Relaxed structures from a DFT study of Mn on Co's site at the basal ⟨a⟩ edge dislocation in Co (P63/mmc)

They can include metastable forms and reference structures, such as a clean host or a free molecule. Learned potentials proposed many of the starting structures, and made any amorphous part.

The defect in the dipole's cell (Co743Mn, net moment 1228.2 μB), relaxed in RPBE with the first 506 atoms held:
744
Lattice="39.1538 0 0 0.0682 24.4975 2.1788 0 0 8.7151" pbc="T T T"
Co 9.427 5.296 0.511
Co 12.111 5.293 0.528
Co 4.012 5.225 0.642
Co 6.728 5.303 0.561
Co 14.832 5.261 0.603
Co 38.115 0.956 0.746
Co 1.569 1.085 0.725
Co 17.309 1.12 0.718
Co 4.181 1.202 0.7
Co 14.694 1.227 0.691
Co 6.795 1.272 0.68
Co 9.428 1.291 0.673
Co 12.07 1.279 0.676
Co 25.227 4.828 0.71
Co 27.77 4.785 0.712
Co 30.311 4.782 0.713
Co 32.853 4.818 0.712
Co 22.678 4.904 0.705
Co 35.397 4.888 0.71
Co 20.113 5.01 0.694
Co 37.952 4.985 0.704
Co 1.378 5.101 0.686
Co 17.511 5.135 0.667
Co 5.88 9.446 0.857
Co 10.704 9.447 0.927
Co 8.297 9.457 0.914
Co 13.114 9.45 0.887
Co 8.098 3.301 1.234
Co 10.758 3.294 1.22
Co 2.815 3.167 1.345
Co 16.056 3.208 1.316
Co 5.452 3.277 1.287
Co 13.414 3.287 1.257
Co 34.178 2.823 1.438
Co 21.295 2.939 1.408
Co 36.756 2.914 1.421
Co 0.197 3.033 1.391
Co 18.688 3.068 1.37
Co 26.546 6.84 1.409
Co 29.05 6.818 1.407
Co 31.555 6.834 1.409
Co 24.046 6.899 1.417
Co 34.058 6.886 1.416
Co 21.556 6.989 1.432
Co 36.555 6.968 1.428
Co 39.034 7.077 1.449
Co 33.972 10.98 1.388
Co 21.711 11.099 1.433
Co 36.426 11.074 1.426
Co 19.091 7.109 1.463
Co 2.326 7.209 1.496
Co 16.668 7.256 1.538
Co 19.27 11.233 1.478
Co 38.873 11.199 1.466
Co 2.159 11.333 1.507
Co 16.831 11.371 1.524
Co 38.774 15.333 1.453
Co 2.073 15.455 1.482
Co 4.541 15.55 1.504
Co 16.923 15.485 1.489
Co 7.018 15.61 1.521
Co 9.498 15.634 1.53
Co 11.977 15.621 1.527
Co 14.454 15.571 1.511
Co 4.726 7.351 1.606
Co 4.603 11.448 1.552
Co 7.053 11.51 1.598
Co 9.497 11.519 1.625
Co 11.937 11.513 1.614
Co 14.385 11.471 1.573
Co 7.105 7.394 1.748
Co 14.284 7.38 1.679
Co 9.499 7.357 1.81
Co 11.901 7.366 1.789
Co 8.084 5.301 2.708
Co 10.768 5.293 2.689
Co 13.466 5.29 2.739
Co 2.685 5.163 2.847
Co 16.184 5.202 2.819
Co 5.364 5.279 2.782
Co 24.104 8.946 2.848
Co 26.58 8.887 2.831
Co 29.059 8.865 2.824
Co 31.539 8.88 2.83
Co 34.017 8.931 2.846
Co 36.408 13.135 2.837
Co 36.815 0.895 2.934
Co 0.264 1.021 2.915
Co 2.875 1.147 2.892
Co 18.617 1.054 2.909
Co 5.487 1.244 2.867
Co 16.001 1.18 2.883
Co 8.109 1.286 2.854
Co 10.75 1.288 2.852
Co 13.384 1.26 2.861
Co 26.499 4.802 2.89
Co 29.041 4.779 2.891
Co 31.582 4.795 2.891
Co 34.124 4.849 2.89
Co 23.953 4.862 2.887
Co 36.673 4.933 2.886
Co 0.084 5.042 2.875
Co 21.398 4.954 2.88
Co 18.818 5.07 2.862
Co 21.639 9.041 2.872
Co 36.488 9.019 2.867
Co 38.945 9.135 2.894
Co 19.189 9.169 2.905
Co 2.234 9.27 2.934
Co 19.297 13.301 2.887
Co 38.848 13.268 2.879
Co 2.138 13.397 2.919
Co 16.854 13.429 2.932
Co 38.682 17.392 2.898
Co 2 17.507 2.923
Co 17 17.535 2.927
Co 4.494 17.596 2.936
Co 14.507 17.618 2.94
Co 6.996 17.656 2.944
Co 9.501 17.681 2.947
Co 12.005 17.668 2.946
Co 1.774 21.559 2.94
Co 17.234 21.588 2.938
Co 4.356 21.657 2.92
Co 6.929 21.723 2.91
Co 12.077 21.736 2.91
Co 14.652 21.68 2.919
Co 9.502 21.751 2.907
Co 16.754 9.315 2.956
Co 4.665 9.403 2.997
Co 14.325 9.43 3.032
Co 4.591 13.5 2.958
Co 14.402 13.522 2.971
Co 7.047 13.562 2.987
Co 9.499 13.581 2.998
Co 11.949 13.57 2.994
Co 38.328 21.434 2.974
Co 9.501 9.449 3.107
Co 7.091 9.462 3.068
Co 11.908 9.45 3.091
Co 6.774 3.299 3.437
Co 9.428 3.297 3.399
Co 12.088 3.293 3.412
Co 1.503 3.099 3.549
Co 17.375 3.14 3.523
Co 4.133 3.23 3.496
Co 14.736 3.26 3.465
Co 35.466 2.864 3.609
Co 19.995 3.001 3.57
Co 38.051 2.971 3.586
Co 27.798 6.824 3.586
Co 30.302 6.821 3.586
Co 22.799 6.94 3.602
Co 25.295 6.865 3.591
Co 32.807 6.855 3.591
Co 35.308 6.923 3.6
Co 20.319 7.046 3.622
Co 37.798 7.02 3.615
Co 1.109 7.141 3.646
Co 35.2 11.022 3.585
Co 37.65 11.134 3.625
Co 20.49 11.164 3.634
Co 37.553 15.265 3.612
Co 0.845 15.397 3.647
Co 3.142 19.59 3.646
Co 15.861 19.616 3.647
Co 5.689 19.667 3.643
Co 8.231 19.712 3.642
Co 10.772 19.718 3.642
Co 13.314 19.685 3.644
Co 36.955 23.383 3.635
Co 0.411 23.512 3.613
Co 18.601 23.545 3.607
Co 3.012 23.633 3.595
Co 5.606 23.722 3.579
Co 13.402 23.739 3.573
Co 15.998 23.662 3.589
Co 8.2 23.768 3.565
Co 10.802 23.773 3.561
Co 17.873 7.18 3.671
Co 3.531 7.281 3.721
Co 0.939 11.266 3.665
Co 18.051 11.304 3.68
Co 3.38 11.396 3.708
Co 15.61 11.429 3.727
Co 18.152 15.428 3.654
Co 3.305 15.506 3.672
Co 15.69 15.533 3.68
Co 5.779 15.585 3.692
Co 8.258 15.627 3.706
Co 10.738 15.632 3.709
Co 13.216 15.601 3.699
Co 0.583 19.487 3.654
Co 15.473 7.331 3.782
Co 5.828 11.487 3.755
Co 8.277 11.519 3.794
Co 10.717 11.517 3.803
Co 13.16 11.499 3.775
Co 5.916 7.396 3.861
Co 13.095 7.382 3.925
Co 8.299 7.373 3.97
Co 10.701 7.354 3.988
Co 6.728 5.302 4.919
Co 9.427 5.296 4.868
Co 12.111 5.294 4.886
Co 14.694 1.227 5.049
Co 6.795 1.272 5.037
Co 9.428 1.291 5.031
Co 12.07 1.279 5.034
Co 1.378 5.101 5.043
Co 17.511 5.135 5.024
Co 4.011 5.226 4.999
Co 14.831 5.261 4.96
Co 25.342 8.911 5.017
Co 27.82 8.871 5.004
Co 30.299 8.868 5.004
Co 32.779 8.901 5.016
Co 22.87 8.989 5.038
Co 35.254 8.971 5.035
Co 37.628 13.2 5.037
Co 38.115 0.956 5.104
Co 1.569 1.085 5.083
Co 17.309 1.12 5.075
Co 4.181 1.202 5.058
Co 25.227 4.828 5.067
Co 27.77 4.785 5.07
Co 30.311 4.782 5.07
Co 32.853 4.818 5.07
Co 22.678 4.904 5.063
Co 35.397 4.888 5.068
Co 20.113 5.01 5.052
Co 37.952 4.985 5.061
Co 20.412 9.102 5.065
Co 37.719 9.074 5.058
Co 1.014 9.201 5.09
Co 17.97 9.241 5.106
Co 3.45 9.34 5.14
Co 0.915 13.334 5.078
Co 18.077 13.368 5.088
Co 3.363 13.453 5.117
Co 15.628 13.481 5.131
Co 0.76 17.452 5.092
Co 3.245 17.555 5.109
Co 5.744 17.63 5.119
Co 13.257 17.647 5.123
Co 15.755 17.58 5.113
Co 8.248 17.673 5.125
Co 10.753 17.679 5.126
Co 0.477 21.499 5.134
Co 3.067 21.612 5.108
Co 15.941 21.639 5.106
Co 5.642 21.695 5.093
Co 8.215 21.742 5.087
Co 10.789 21.749 5.087
Co 13.364 21.713 5.092
Co 5.88 9.446 5.214
Co 15.539 9.382 5.171
Co 13.114 9.45 5.245
Co 5.819 13.536 5.153
Co 8.274 13.576 5.174
Co 10.724 13.579 5.176
Co 13.175 13.552 5.164
Co 10.704 9.447 5.285
Co 8.297 9.457 5.272
Co 5.452 3.278 5.645
Co 8.099 3.301 5.591
Co 10.759 3.294 5.577
Co 13.414 3.287 5.615
Co 0.197 3.033 5.748
Co 18.688 3.068 5.727
Co 2.815 3.167 5.703
Co 16.056 3.208 5.674
Co 33.972 10.98 5.746
Co 6.902 23.75 5.75
Co 9.5 23.775 5.739
Co 12.103 23.761 5.744
Co 34.178 2.823 5.795
Co 21.295 2.939 5.766
Co 36.756 2.914 5.778
Co 26.546 6.84 5.767
Co 29.05 6.818 5.765
Co 31.555 6.834 5.767
Co 24.046 6.899 5.774
Co 34.058 6.886 5.774
Co 21.556 6.989 5.789
Co 36.555 6.968 5.786
Co 19.091 7.109 5.82
Co 39.034 7.077 5.806
Co 21.711 11.099 5.791
Co 36.426 11.074 5.784
Co 19.27 11.233 5.835
Co 38.873 11.199 5.823
Co 38.774 15.333 5.81
Co 2.073 15.455 5.839
Co 16.923 15.485 5.847
Co 38.447 19.429 5.842
Co 1.865 19.542 5.828
Co 4.416 19.633 5.823
Co 17.138 19.57 5.829
Co 6.96 19.694 5.821
Co 9.501 19.72 5.82
Co 12.043 19.706 5.822
Co 14.587 19.655 5.824
Co 38.261 23.447 5.803
Co 1.712 23.575 5.783
Co 17.298 23.608 5.777
Co 4.309 23.683 5.766
Co 14.7 23.706 5.76
Co 2.326 7.209 5.854
Co 16.668 7.256 5.895
Co 2.159 11.333 5.865
Co 4.603 11.448 5.91
Co 16.831 11.371 5.882
Co 14.385 11.471 5.93
Co 4.541 15.55 5.861
Co 7.018 15.61 5.879
Co 9.498 15.634 5.888
Co 11.977 15.621 5.884
Co 14.454 15.571 5.869
Co 4.726 7.352 5.964
Co 14.284 7.38 6.036
Co 7.053 11.51 5.956
Co 9.497 11.519 5.982
Co 11.937 11.513 5.972
Co 7.105 7.393 6.106
Co 11.901 7.366 6.147
Co 9.498 7.357 6.167
Co 10.768 5.293 7.047
Co 5.364 5.28 7.14
Co 8.084 5.301 7.065
Co 13.467 5.29 7.097
Co 2.875 1.147 7.249
Co 5.487 1.244 7.225
Co 16.001 1.18 7.24
Co 8.109 1.286 7.211
Co 10.75 1.288 7.21
Co 13.385 1.26 7.218
Co 26.499 4.802 7.247
Co 29.041 4.779 7.249
Co 31.582 4.795 7.249
Co 34.124 4.849 7.248
Co 23.953 4.862 7.244
Co 36.673 4.933 7.244
Co 0.084 5.042 7.233
Co 21.398 4.954 7.237
Co 18.818 5.07 7.22
Co 2.685 5.163 7.205
Co 16.184 5.202 7.176
Co 24.104 8.946 7.205
Co 26.58 8.887 7.188
Co 29.059 8.865 7.181
Co 31.539 8.88 7.188
Co 34.017 8.931 7.204
Co 21.639 9.041 7.229
Co 36.488 9.019 7.225
Co 36.408 13.135 7.194
Co 19.297 13.3 7.245
Co 38.848 13.268 7.237
Co 36.815 0.895 7.292
Co 0.264 1.021 7.273
Co 18.617 1.054 7.266
Co 38.945 9.135 7.252
Co 19.189 9.169 7.262
Co 2.234 9.27 7.291
Co 16.754 9.314 7.314
Co 2.138 13.397 7.276
Co 16.854 13.429 7.289
Co 4.591 13.5 7.315
Co 14.402 13.522 7.328
Co 7.047 13.562 7.345
Co 38.682 17.392 7.256
Co 2 17.507 7.28
Co 17.001 17.535 7.285
Co 4.494 17.596 7.293
Co 14.507 17.618 7.297
Co 6.996 17.656 7.302
Co 9.501 17.681 7.305
Co 12.005 17.668 7.304
Co 38.328 21.434 7.332
Co 1.774 21.558 7.298
Co 17.234 21.588 7.296
Co 4.356 21.658 7.278
Co 6.929 21.723 7.268
Co 12.077 21.736 7.267
Co 14.652 21.68 7.276
Co 9.502 21.751 7.265
Co 4.665 9.403 7.354
Co 14.325 9.43 7.389
Co 7.091 9.461 7.426
Co 11.908 9.45 7.449
Co 9.499 13.581 7.356
Co 11.949 13.57 7.351
Co 9.501 9.449 7.464
Co 6.773 3.299 7.794
Co 9.428 3.296 7.756
Co 12.088 3.293 7.769
Co 14.736 3.26 7.823
Co 19.995 3.001 7.927
Co 38.051 2.971 7.944
Co 1.503 3.099 7.906
Co 17.375 3.14 7.881
Co 4.133 3.23 7.853
Co 27.798 6.824 7.944
Co 30.302 6.821 7.944
Co 25.295 6.865 7.948
Co 32.807 6.855 7.948
Co 35.2 11.022 7.943
Co 5.605 23.722 7.937
Co 13.402 23.739 7.93
Co 15.998 23.662 7.947
Co 8.2 23.768 7.922
Co 10.802 23.773 7.919
Co 35.466 2.864 7.967
Co 22.799 6.94 7.959
Co 35.308 6.923 7.958
Co 20.319 7.046 7.98
Co 37.798 7.02 7.973
Co 1.109 7.141 8.003
Co 17.873 7.18 8.028
Co 37.65 11.134 7.982
Co 20.49 11.164 7.992
Co 0.939 11.266 8.022
Co 18.051 11.304 8.037
Co 37.553 15.265 7.969
Co 0.845 15.397 8.005
Co 18.152 15.428 8.011
Co 3.305 15.506 8.03
Co 15.69 15.532 8.037
Co 5.779 15.585 8.049
Co 0.583 19.487 8.012
Co 3.142 19.59 8.003
Co 15.861 19.616 8.005
Co 5.689 19.667 8
Co 8.231 19.712 7.999
Co 10.772 19.718 8
Co 13.314 19.685 8.001
Co 36.955 23.383 7.993
Co 0.411 23.512 7.971
Co 18.601 23.545 7.965
Co 3.012 23.633 7.953
Co 3.531 7.281 8.078
Co 15.473 7.33 8.139
Co 3.38 11.396 8.066
Co 15.61 11.429 8.085
Co 5.828 11.487 8.112
Co 13.16 11.5 8.132
Co 8.258 15.627 8.063
Co 10.738 15.632 8.067
Co 13.216 15.601 8.056
Co 5.916 7.397 8.218
Co 8.276 11.519 8.152
Co 10.717 11.517 8.16
Co 8.298 7.372 8.327
Co 10.701 7.354 8.346
Co 13.095 7.382 8.282
Co 25.342 8.911 9.374
Co 27.82 8.871 9.362
Co 30.299 8.868 9.361
Co 32.779 8.901 9.373
Co 22.87 8.989 9.395
Co 35.254 8.971 9.392
Co 20.412 9.102 9.423
Co 37.719 9.074 9.416
Co 1.014 9.201 9.448
Co 37.628 13.2 9.395
Co 0.915 13.334 9.435
Co 18.077 13.368 9.446
Co 0.76 17.452 9.449
Co 5.642 21.695 9.45
Co 8.215 21.742 9.444
Co 10.789 21.749 9.444
Co 13.364 21.713 9.449
Co 17.97 9.241 9.464
Co 3.45 9.34 9.498
Co 15.539 9.382 9.529
Co 3.363 13.453 9.475
Co 5.819 13.536 9.511
Co 15.628 13.481 9.489
Co 8.274 13.576 9.531
Co 10.724 13.579 9.534
Co 13.175 13.551 9.521
Co 3.245 17.555 9.466
Co 5.744 17.63 9.477
Co 13.257 17.647 9.48
Co 15.755 17.58 9.471
Co 8.248 17.673 9.482
Co 10.753 17.679 9.484
Co 0.477 21.499 9.492
Co 3.066 21.612 9.465
Co 15.941 21.639 9.463
Co 1.712 23.575 10.14
Co 17.298 23.608 10.134
Co 4.309 23.683 10.124
Co 6.902 23.75 10.108
Co 14.7 23.706 10.117
Co 9.5 23.776 10.097
Co 12.103 23.761 10.102
Co 38.447 19.429 10.2
Co 1.865 19.542 10.185
Co 4.416 19.632 10.18
Co 17.138 19.57 10.187
Co 6.96 19.694 10.178
Co 9.501 19.72 10.178
Co 12.043 19.706 10.179
Co 14.587 19.655 10.181
Co 38.261 23.447 10.16
Co 19.923 0.988 0.741
Co 27.723 0.731 0.791
Co 30.325 0.729 0.793
Co 25.126 0.778 0.777
Co 32.923 0.762 0.779
Co 35.516 0.841 0.764
Co 22.529 0.864 0.76
Co 24.249 15.096 1.346
Co 29.031 2.748 1.447
Co 23.88 2.839 1.431
Co 26.456 2.773 1.444
Co 31.605 2.766 1.446
Co 26.615 10.936 1.365
Co 29.066 10.918 1.357
Co 31.517 10.928 1.363
Co 24.161 10.995 1.393
Co 21.817 15.222 1.415
Co 36.335 15.195 1.408
Co 19.378 15.364 1.458
Co 26.683 17.078 2.601
Co 29.087 17.124 2.554
Co 31.481 17.117 2.584
Co 29.071 12.977 2.731
Co 31.513 12.98 2.747
Co 24.307 17.146 2.725
Co 33.858 17.118 2.712
Co 24.178 13.045 2.794
Co 26.629 12.986 2.751
Co 33.963 13.029 2.791
Co 21.736 13.162 2.843
Co 21.913 17.283 2.846
Co 36.248 17.255 2.838
Co 23.827 0.814 2.947
Co 21.227 0.923 2.929
Co 19.475 17.422 2.902
Co 26.424 0.745 2.963
Co 29.024 0.721 2.972
Co 31.626 0.739 2.966
Co 34.219 0.796 2.95
Co 22.455 21.328 3.015
Co 35.703 21.3 3.023
Co 19.831 21.466 2.968
Co 25.101 21.22 3.074
Co 27.748 21.215 3.138
Co 30.41 21.2 3.124
Co 33.064 21.209 3.08
Co 27.873 15.044 3.439
Co 30.281 15.041 3.434
Co 27.841 10.923 3.538
Co 30.291 10.918 3.537
Co 25.456 15.045 3.487
Co 32.692 15.042 3.482
Co 25.169 2.8 3.617
Co 27.744 2.755 3.625
Co 30.318 2.75 3.626
Co 32.891 2.79 3.621
Co 22.59 2.885 3.6
Co 32.744 10.949 3.552
Co 22.935 11.043 3.591
Co 25.388 10.959 3.555
Co 35.121 15.126 3.556
Co 23.032 15.154 3.562
Co 20.599 15.295 3.618
Co 21.211 23.413 3.628
Co 34.491 19.245 3.731
Co 23.647 19.271 3.721
Co 21.005 19.398 3.674
Co 37.148 19.368 3.677
Co 18.419 19.517 3.655
Co 26.446 23.222 3.676
Co 29.085 23.204 3.682
Co 31.724 23.22 3.677
Co 23.828 23.296 3.655
Co 34.343 23.275 3.66
Co 26.371 19.189 3.826
Co 31.775 19.197 3.809
Co 29.09 19.203 3.865
Co 27.882 17.139 4.737
Co 30.284 17.127 4.735
Co 25.496 17.092 4.83
Co 32.669 17.101 4.817
Co 27.851 12.978 4.916
Co 30.291 12.976 4.913
Co 32.737 12.999 4.946
Co 25.405 13.007 4.951
Co 22.956 13.098 4.997
Co 35.187 13.076 4.993
Co 20.517 13.231 5.044
Co 23.116 17.212 4.974
Co 35.049 17.182 4.962
Co 27.723 0.73 5.149
Co 25.125 0.774 5.135
Co 32.923 0.762 5.137
Co 35.516 0.841 5.121
Co 22.528 0.865 5.117
Co 19.923 0.988 5.098
Co 37.459 17.325 5.054
Co 20.701 17.356 5.059
Co 18.242 17.481 5.095
Co 18.529 21.53 5.13
Co 30.326 0.725 5.151
Co 34.384 21.242 5.231
Co 23.775 21.264 5.22
Co 21.139 21.397 5.169
Co 37.019 21.367 5.175
Co 26.415 21.201 5.287
Co 29.084 21.202 5.316
Co 31.74 21.198 5.283
Co 26.669 15.043 5.635
Co 29.077 15.048 5.605
Co 31.483 15.037 5.632
Co 26.615 10.935 5.723
Co 29.066 10.917 5.714
Co 31.517 10.929 5.721
Co 24.246 15.087 5.705
Co 33.905 15.072 5.697
Co 29.031 2.747 5.804
Co 23.88 2.838 5.789
Co 26.456 2.772 5.8
Co 31.605 2.766 5.803
Co 24.161 10.996 5.751
Co 21.817 15.224 5.772
Co 36.335 15.194 5.766
Co 19.378 15.364 5.816
Co 19.707 19.459 5.841
Co 33.036 23.24 5.849
Co 22.519 23.349 5.819
Co 25.134 23.254 5.845
Co 35.649 23.324 5.826
Co 19.905 23.479 5.796
Co 25.002 19.209 5.94
Co 22.319 19.333 5.873
Co 35.833 19.305 5.877
Co 27.763 23.211 5.861
Co 30.408 23.209 5.859
Co 27.732 19.204 6.009
Co 30.427 19.196 6.013
Co 33.128 19.204 5.953
Co 26.687 17.122 6.945
Co 29.081 17.14 6.899
Co 31.477 17.113 6.943
Co 26.627 12.985 7.109
Co 29.073 12.975 7.088
Co 31.513 12.982 7.105
Co 33.963 13.03 7.148
Co 24.308 17.132 7.083
Co 33.857 17.121 7.069
Co 24.179 13.047 7.154
Co 21.736 13.161 7.199
Co 21.914 17.285 7.203
Co 36.248 17.255 7.196
Co 26.423 0.746 7.321
Co 29.024 0.723 7.33
Co 31.625 0.738 7.323
Co 23.828 0.814 7.304
Co 34.219 0.797 7.308
Co 21.227 0.923 7.287
Co 19.476 17.422 7.26
Co 19.831 21.466 7.326
Co 25.086 21.221 7.424
Co 33.065 21.209 7.438
Co 22.453 21.328 7.373
Co 35.704 21.3 7.38
Co 27.75 21.199 7.486
Co 30.42 21.197 7.477
Co 27.873 15.04 7.786
Co 30.279 15.049 7.794
Co 32.692 15.04 7.839
Co 25.461 15.058 7.848
Co 27.841 10.921 7.894
Co 30.291 10.919 7.894
Co 32.744 10.949 7.91
Co 22.935 11.043 7.949
Co 25.388 10.96 7.913
Co 35.12 15.127 7.913
Co 23.031 15.15 7.92
Co 25.169 2.801 7.975
Co 27.743 2.754 7.982
Co 30.318 2.751 7.983
Co 32.891 2.789 7.979
Co 22.59 2.884 7.957
Co 20.599 15.295 7.975
Co 21.005 19.398 8.032
Co 37.148 19.368 8.034
Co 18.419 19.517 8.012
Co 26.443 23.223 8.031
Co 29.088 23.203 8.038
Co 31.726 23.218 8.035
Co 23.826 23.296 8.012
Co 34.343 23.275 8.017
Co 21.211 23.412 7.985
Co 26.348 19.215 8.134
Co 34.493 19.246 8.088
Co 23.645 19.263 8.079
Co 29.095 19.205 8.18
Co 31.775 19.192 8.169
Co 27.884 17.088 9.09
Co 30.28 17.147 9.094
Co 25.503 17.129 9.189
Co 32.667 17.094 9.175
Co 25.403 13.008 9.307
Co 27.851 12.978 9.272
Co 30.292 12.976 9.27
Co 32.737 12.998 9.304
Co 23.116 17.204 9.33
Co 35.047 17.184 9.32
Co 22.957 13.099 9.356
Co 35.187 13.076 9.35
Co 20.518 13.231 9.401
Co 37.459 17.325 9.411
Co 20.702 17.356 9.417
Co 18.242 17.481 9.453
Co 21.139 21.397 9.526
Co 37.019 21.367 9.533
Co 18.529 21.53 9.488
Co 26.404 21.225 9.622
Co 29.097 21.222 9.649
Co 31.745 21.197 9.644
Co 34.385 21.243 9.587
Co 23.769 21.266 9.579
Co 26.666 15.034 9.99
Co 29.077 15.046 9.963
Co 31.482 15.039 9.989
Co 33.905 15.071 10.054
Co 22.314 19.332 10.23
Co 35.834 19.306 10.235
Co 19.705 19.459 10.198
Co 27.763 23.213 10.214
Co 30.41 23.208 10.221
Co 33.036 23.241 10.206
Co 25.132 23.251 10.206
Co 35.648 23.324 10.184
Co 22.518 23.35 10.177
Co 19.905 23.479 10.153
Co 24.986 19.231 10.294
Co 33.135 19.201 10.308
Mn 27.731 19.203 10.371
Co 30.44 19.206 10.372
